Relaxed structures: CsKAg2ZrS4

Biaxial strain was applied to CsKAg2ZrS4 in the (010) plane. Positive strain is tensile. Indices refer to the conventional cell of the ordered crystal (P2). The atoms and the rest of the lattice relaxed, so that the only stress is the imposed one.

CsKAg2ZrS4 (P2), relaxed in r2SCAN+D3(BJ)-ATM:
{"group": "P2", "cell": {"a": 6.086, "b": 6.057, "c": 7.261, "beta": 111.54}, "sites": [["Ag", "1a", 0, 0.9957, 0], ["Ag", "1c", 0.5, 0.4976, 0], ["Cs", "1b", 0, 0.2762, 0.5], ["K", "1d", 0.5, 0.748, 0.5], ["S", "2e", 0.1796, 0.7688, 0.7879], ["S", "2e", 0.3654, 0.2241, 0.2117], ["Zr", "1c", 0.5, 0.9968, 0]]}

CsKAg2ZrS4 (P2), -1.2% biaxial strain in the (010) plane, relaxed in r2SCAN:
{"group": "P2", "cell": {"a": 6.056, "b": 6.135, "c": 7.239, "beta": 111.24}, "sites": [["Ag", "1a", 0, 0.9951, 0], ["Ag", "1c", 0.5, 0.4969, 0], ["Cs", "1b", 0, 0.2772, 0.5], ["K", "1d", 0.5, 0.7529, 0.5], ["S", "2e", 0.1808, 0.7688, 0.7882], ["S", "2e", 0.3645, 0.2224, 0.2109], ["Zr", "1c", 0.5, 0.9957, 0]]}

CsKAg2ZrS4 (P2), -1.2% biaxial strain in the (010) plane, relaxed in PBEsol:
{"group": "P2", "cell": {"a": 5.948, "b": 6.032, "c": 7.123, "beta": 111.69}, "sites": [["Ag", "1a", 0, 0.9963, 0], ["Ag", "1c", 0.5, 0.4976, 0], ["Cs", "1b", 0, 0.2746, 0.5], ["K", "1d", 0.5, 0.7494, 0.5], ["S", "2e", 0.1738, 0.7657, 0.7867], ["S", "2e", 0.3636, 0.2271, 0.2128], ["Zr", "1c", 0.5, 0.9964, 0]]}

CsKAg2ZrS4 (P2), -1.2% biaxial strain in the (010) plane, relaxed in r2SCAN+D3(BJ)-ATM:
{"group": "P2", "cell": {"a": 6.013, "b": 6.092, "c": 7.174, "beta": 111.53}, "sites": [["Ag", "1a", 0, 0.9964, 0], ["Ag", "1c", 0.5, 0.498, 0], ["Cs", "1b", 0, 0.2772, 0.5], ["K", "1d", 0.5, 0.745, 0.5], ["S", "2e", 0.1771, 0.7685, 0.7858], ["S", "2e", 0.3655, 0.2248, 0.2135], ["Zr", "1c", 0.5, 0.9967, 0]]}

CsKAg2ZrS4 (P2), +1.2% biaxial strain in the (010) plane, relaxed in r2SCAN:
{"group": "P2", "cell": {"a": 6.203, "b": 6.071, "c": 7.415, "beta": 111.24}, "sites": [["Ag", "1a", 0, 0.9936, 0], ["Ag", "1c", 0.5, 0.496, 0], ["Cs", "1b", 0, 0.2754, 0.5], ["K", "1d", 0.5, 0.7595, 0.5], ["S", "2e", 0.1859, 0.769, 0.7922], ["S", "2e", 0.364, 0.2209, 0.2069], ["Zr", "1c", 0.5, 0.9955, 0]]}

CsKAg2ZrS4 (P2), +1.2% biaxial strain in the (010) plane, relaxed in PBEsol:
{"group": "P2", "cell": {"a": 6.092, "b": 5.971, "c": 7.296, "beta": 111.69}, "sites": [["Ag", "1a", 0, 0.9951, 0], ["Ag", "1c", 0.5, 0.4967, 0], ["Cs", "1b", 0, 0.2727, 0.5], ["K", "1d", 0.5, 0.7561, 0.5], ["S", "2e", 0.1788, 0.766, 0.7911], ["S", "2e", 0.363, 0.2256, 0.2085], ["Zr", "1c", 0.5, 0.9962, 0]]}

CsKAg2ZrS4 (P2), +1.2% biaxial strain in the (010) plane, relaxed in r2SCAN+D3(BJ)-ATM:
{"group": "P2", "cell": {"a": 6.159, "b": 6.026, "c": 7.348, "beta": 111.53}, "sites": [["Ag", "1a", 0, 0.9952, 0], ["Ag", "1c", 0.5, 0.4972, 0], ["Cs", "1b", 0, 0.2752, 0.5], ["K", "1d", 0.5, 0.751, 0.5], ["S", "2e", 0.1821, 0.769, 0.79], ["S", "2e", 0.3652, 0.2234, 0.2097], ["Zr", "1c", 0.5, 0.9967, 0]]}

CsKAg2ZrS4 (P2), +2.4% biaxial strain in the (010) plane, relaxed in r2SCAN:
{"group": "P2", "cell": {"a": 6.277, "b": 6.043, "c": 7.502, "beta": 111.24}, "sites": [["Ag", "1a", 0, 0.9931, 0], ["Ag", "1c", 0.5, 0.4954, 0], ["Cs", "1b", 0, 0.2748, 0.5], ["K", "1d", 0.5, 0.7635, 0.5], ["S", "2e", 0.1884, 0.769, 0.7942], ["S", "2e", 0.3638, 0.22, 0.2047], ["Zr", "1c", 0.5, 0.9952, 0]]}

CsKAg2ZrS4 (P2), +2.4% biaxial strain in the (010) plane, relaxed in PBEsol:
{"group": "P2", "cell": {"a": 6.164, "b": 5.945, "c": 7.383, "beta": 111.69}, "sites": [["Ag", "1a", 0, 0.9946, 0], ["Ag", "1c", 0.5, 0.4962, 0], ["Cs", "1b", 0, 0.2721, 0.5], ["K", "1d", 0.5, 0.7597, 0.5], ["S", "2e", 0.1813, 0.766, 0.7934], ["S", "2e", 0.3627, 0.2247, 0.2063], ["Zr", "1c", 0.5, 0.996, 0]]}

CsKAg2ZrS4 (P2), +2.4% biaxial strain in the (010) plane, relaxed in r2SCAN+D3(BJ)-ATM:
{"group": "P2", "cell": {"a": 6.233, "b": 5.996, "c": 7.435, "beta": 111.53}, "sites": [["Ag", "1a", 0, 0.995, 0], ["Ag", "1c", 0.5, 0.4967, 0], ["Cs", "1b", 0, 0.2744, 0.5], ["K", "1d", 0.5, 0.754, 0.5], ["S", "2e", 0.1845, 0.7691, 0.7921], ["S", "2e", 0.3652, 0.2226, 0.2077], ["Zr", "1c", 0.5, 0.9966, 0]]}

CsKAg2ZrS4 (P2), +2.4% biaxial strain in the (010) plane, other dimensions held, relaxed in r2SCAN:
{"group": "P2", "cell": {"a": 6.277, "b": 6.101, "c": 7.502, "beta": 111.24}, "sites": [["Ag", "1a", 0, 0.9916, 0], ["Ag", "1c", 0.5, 0.4946, 0], ["Cs", "1b", 0, 0.276, 0.5], ["K", "1d", 0.5, 0.769, 0.5], ["S", "2e", 0.1892, 0.769, 0.7946], ["S", "2e", 0.3635, 0.2183, 0.2036], ["Zr", "1c", 0.5, 0.9943, 0]]}

CsKAg2ZrS4 (P2), +2.4% biaxial strain in the (010) plane, other dimensions held, relaxed in PBEsol:
{"group": "P2", "cell": {"a": 6.164, "b": 6.0, "c": 7.383, "beta": 111.69}, "sites": [["Ag", "1a", 0, 0.9934, 0], ["Ag", "1c", 0.5, 0.4955, 0], ["Cs", "1b", 0, 0.2732, 0.5], ["K", "1d", 0.5, 0.7645, 0.5], ["S", "2e", 0.1821, 0.7659, 0.7939], ["S", "2e", 0.3624, 0.2232, 0.2051], ["Zr", "1c", 0.5, 0.9951, 0]]}

CsKAg2ZrS4 (P2), +2.4% biaxial strain in the (010) plane, other dimensions held, relaxed in r2SCAN+D3(BJ)-ATM:
{"group": "P2", "cell": {"a": 6.233, "b": 6.057, "c": 7.435, "beta": 111.53}, "sites": [["Ag", "1a", 0, 0.9936, 0], ["Ag", "1c", 0.5, 0.4961, 0], ["Cs", "1b", 0, 0.2754, 0.5], ["K", "1d", 0.5, 0.7589, 0.5], ["S", "2e", 0.1855, 0.7691, 0.7925], ["S", "2e", 0.3648, 0.221, 0.2065], ["Zr", "1c", 0.5, 0.9958, 0]]}
